Relaxed structures: R-3m RbLuS2(0001) on P63mc InN(10-10)

6 cells of RbLuS2(0001) on 4 of InN(10-10), with [1-100] along [1-210]; the film is strained by +3.5% and −3.4% in the plane and +0.4% along its normal. The learned potential PET-MAD placed the film on the substrate, for up to three pairs of terminations. DFT then relaxed up to 6 Å on each side of the interface, with the rest of the substrate held and the rest of the film rigid, and the same atoms of each slab alone.

The interface (64 In, 18 Lu, 64 N, 18 Rb and 36 S atoms), relaxed in r2SCAN+rVV10:
200
Lattice="7.0808 0 0 0 11.4461 0 0 0 60.48" pbc="T T F"
N 1.769 3.538 6.538
N 5.309 3.538 6.538
N 1.769 9.261 6.538
N 5.309 9.261 6.538
In 1.768 5.551 6.827
In 5.309 5.551 6.827
In 1.768 11.274 6.827
In 5.309 11.274 6.827
In 0 2.881 7.469
In 3.54 2.881 7.469
In 0 8.604 7.469
In 3.54 8.604 7.469
N 3.539 0.724 7.553
N 7.079 0.724 7.553
N 3.539 6.447 7.553
N 7.079 6.447 7.553
N -0.001 3.559 9.586
N 3.54 3.559 9.586
N -0.001 9.282 9.586
N 3.54 9.282 9.586
In 3.539 5.714 9.654
In 7.08 5.714 9.654
In 3.539 11.437 9.654
In 7.08 11.437 9.654
N 1.769 0.715 10.614
N 5.309 0.715 10.614
In 1.77 2.888 10.604
In 5.31 2.888 10.604
N 1.769 6.438 10.614
N 5.309 6.438 10.614
In 1.77 8.611 10.604
In 5.31 8.611 10.604
In 1.77 0.011 12.659
In 5.311 0.011 12.659
N 1.77 3.566 12.659
N 5.311 3.566 12.659
In 1.77 5.734 12.659
In 5.311 5.734 12.659
N 1.77 9.289 12.659
N 5.311 9.289 12.659
N 0 0.705 13.681
N 3.54 0.705 13.681
In 0 2.872 13.681
In 3.54 2.872 13.681
N 0 6.428 13.681
N 3.54 6.428 13.681
In 0 8.595 13.681
In 3.54 8.595 13.681
In 0 0.011 15.725
In 3.54 0.011 15.725
N 0 3.566 15.725
N 3.54 3.566 15.725
In 0 5.734 15.725
In 3.54 5.734 15.725
N 0 9.289 15.725
N 3.54 9.289 15.725
N 1.77 0.705 16.747
N 5.311 0.705 16.747
In 1.77 2.872 16.747
In 5.311 2.872 16.747
N 1.77 6.428 16.747
N 5.311 6.428 16.747
In 1.77 8.595 16.747
In 5.311 8.595 16.747
In 1.77 0.011 18.791
In 5.311 0.011 18.791
N 1.77 3.566 18.791
N 5.311 3.566 18.791
In 1.77 5.734 18.791
In 5.311 5.734 18.791
N 1.77 9.289 18.791
N 5.311 9.289 18.791
N 0 0.705 19.813
N 3.54 0.705 19.813
In 0 2.872 19.813
In 3.54 2.872 19.813
N 0 6.428 19.813
N 3.54 6.428 19.813
In 0 8.595 19.813
In 3.54 8.595 19.813
In 0 0.011 21.857
In 3.54 0.011 21.857
N 0 3.566 21.857
N 3.54 3.566 21.857
In 0 5.734 21.857
In 3.54 5.734 21.857
N 0 9.289 21.857
N 3.54 9.289 21.857
N 1.77 0.705 22.88
N 5.311 0.705 22.88
In 1.77 2.872 22.88
In 5.311 2.872 22.88
N 1.77 6.428 22.88
N 5.311 6.428 22.88
In 1.77 8.595 22.88
In 5.311 8.595 22.88
In 1.784 0.019 24.938
In 5.298 0.019 24.938
N 1.771 3.573 24.924
N 5.311 3.573 24.924
In 1.784 5.747 24.933
In 5.299 5.747 24.933
N 1.771 9.293 24.93
N 5.311 9.293 24.931
N 0.001 0.69 25.942
In 0 2.849 25.882
In 3.541 2.841 25.878
N 0.001 6.419 25.931
In 0.001 8.578 25.901
In 3.541 8.571 25.899
N 3.541 0.682 26.005
N 3.541 6.412 25.987
In 0.001 0.004 28.027
N 3.541 3.57 27.964
N 7.08 3.555 27.99
In 0.001 5.716 28.005
N 0.002 9.286 28.016
N 3.54 9.286 27.995
In 3.543 5.721 28.113
In 3.541 11.438 28.145
In 1.79 2.667 28.708
In 5.29 2.663 28.707
In 1.785 8.386 28.755
In 5.298 8.389 28.751
N 1.742 6.354 29.038
N 5.343 6.357 29.038
N 1.738 0.645 29.076
N 5.345 0.642 29.075
Rb 0.01 6.304 31.669
Rb 0.016 10.36 31.673
Rb 7.073 2.46 31.825
S 1.242 8.289 33.826
S 1.242 0.644 33.928
S 4.793 2.544 33.9
S 1.24 4.438 33.883
S 4.8 6.356 33.877
S 4.81 10.191 33.866
Lu 2.489 6.371 35.235
Lu 5.982 0.634 35.345
Lu 2.486 2.554 35.294
Lu 5.987 4.465 35.321
Lu 5.996 8.27 35.281
Lu 2.496 10.167 35.256
S 0.149 6.374 36.739
S 3.662 8.268 36.731
S 3.656 0.632 36.758
S 0.134 2.553 36.771
S 3.655 4.47 36.751
S 0.144 10.164 36.752
Rb 1.378 0.644 39.096
Rb 4.918 2.552 39.096
Rb 1.378 4.46 39.096
Rb 4.918 6.368 39.096
Rb 1.378 8.275 39.096
Rb 4.918 10.183 39.096
S 6.088 0.645 41.47
S 2.547 2.553 41.47
S 6.088 4.46 41.47
S 2.547 6.368 41.47
S 6.088 8.275 41.47
S 2.547 10.183 41.47
Lu 3.738 0.644 42.913
Lu 0.198 2.552 42.913
Lu 3.738 4.46 42.913
Lu 0.198 6.368 42.913
Lu 3.738 8.275 42.913
Lu 0.198 10.183 42.913
S 1.387 0.644 44.354
S 4.928 2.552 44.354
S 1.387 4.46 44.354
S 4.928 6.367 44.354
S 1.387 8.275 44.354
S 4.928 10.183 44.354
Rb 6.098 0.644 46.728
Rb 2.558 2.552 46.728
Rb 6.098 4.46 46.728
Rb 2.558 6.368 46.728
Rb 6.098 8.275 46.728
Rb 2.558 10.183 46.728
S 3.815 0.643 49.04
S 0.25 2.551 49.039
S 3.815 4.459 49.04
S 0.25 6.367 49.039
S 3.815 8.274 49.04
S 0.25 10.182 49.039
Lu 1.486 0.642 50.472
Lu 4.982 2.548 50.525
Lu 1.486 4.457 50.472
Lu 4.982 6.363 50.525
Lu 1.486 8.272 50.472
Lu 4.982 10.179 50.525
S 2.666 2.55 51.936
S 2.666 6.366 51.936
S 2.666 10.181 51.936
S 6.217 0.642 51.95
S 6.217 4.458 51.95
S 6.217 8.273 51.95
Rb 0.393 2.551 54.013
Rb 0.393 6.366 54.013
Rb 0.393 10.181 54.013

The strained slab of R-3m RbLuS2(0001) alone (18 Lu, 18 Rb and 36 S atoms), relaxed in r2SCAN+rVV10:
72
Lattice="7.0808 0 0 0 11.4461 0 0 0 35.84" pbc="T T F"
Rb 0.003 2.53 6.854
Rb 0.004 6.343 6.854
Rb 0.004 10.162 6.854
S 1.265 0.623 8.871
S 4.812 2.53 8.885
S 1.266 4.437 8.871
S 4.812 6.345 8.884
S 1.265 8.253 8.87
S 4.812 10.161 8.884
Lu 5.991 0.622 10.344
Lu 2.505 2.53 10.29
Lu 5.991 4.438 10.345
Lu 2.505 6.345 10.289
Lu 5.99 8.253 10.343
Lu 2.504 10.16 10.289
S 3.667 0.622 11.757
S 0.155 2.53 11.756
S 3.667 4.438 11.757
S 0.155 6.346 11.755
S 3.667 8.253 11.756
S 0.155 10.161 11.755
Rb 1.394 0.622 14.104
Rb 4.934 2.53 14.104
Rb 1.394 4.438 14.104
Rb 4.934 6.345 14.104
Rb 1.394 8.253 14.104
Rb 4.934 10.161 14.104
S 6.104 0.622 16.479
S 2.563 2.53 16.479
S 6.104 4.438 16.479
S 2.563 6.345 16.479
S 6.104 8.253 16.479
S 2.563 10.161 16.479
Lu 3.754 0.622 17.921
Lu 0.214 2.53 17.921
Lu 3.754 4.438 17.921
Lu 0.214 6.345 17.921
Lu 3.754 8.253 17.921
Lu 0.214 10.161 17.921
S 1.403 0.622 19.363
S 4.944 2.53 19.363
S 1.403 4.437 19.363
S 4.944 6.345 19.363
S 1.403 8.252 19.363
S 4.944 10.16 19.363
Rb 6.114 0.622 21.737
Rb 2.574 2.53 21.737
Rb 6.114 4.438 21.737
Rb 2.574 6.345 21.737
Rb 6.114 8.253 21.737
Rb 2.574 10.161 21.737
S 3.831 0.621 24.048
S 0.266 2.529 24.048
S 3.831 4.436 24.048
S 0.266 6.344 24.048
S 3.831 8.252 24.048
S 0.266 10.16 24.048
Lu 1.502 0.619 25.481
Lu 4.998 2.526 25.533
Lu 1.502 4.434 25.481
Lu 4.998 6.341 25.533
Lu 1.502 8.25 25.481
Lu 4.998 10.156 25.533
S 2.682 2.528 26.945
S 2.682 6.343 26.945
S 2.682 10.159 26.945
S 6.233 0.62 26.959
S 6.233 4.435 26.959
S 6.233 8.251 26.959
Rb 0.409 2.528 29.021
Rb 0.409 6.343 29.021
Rb 0.409 10.159 29.021
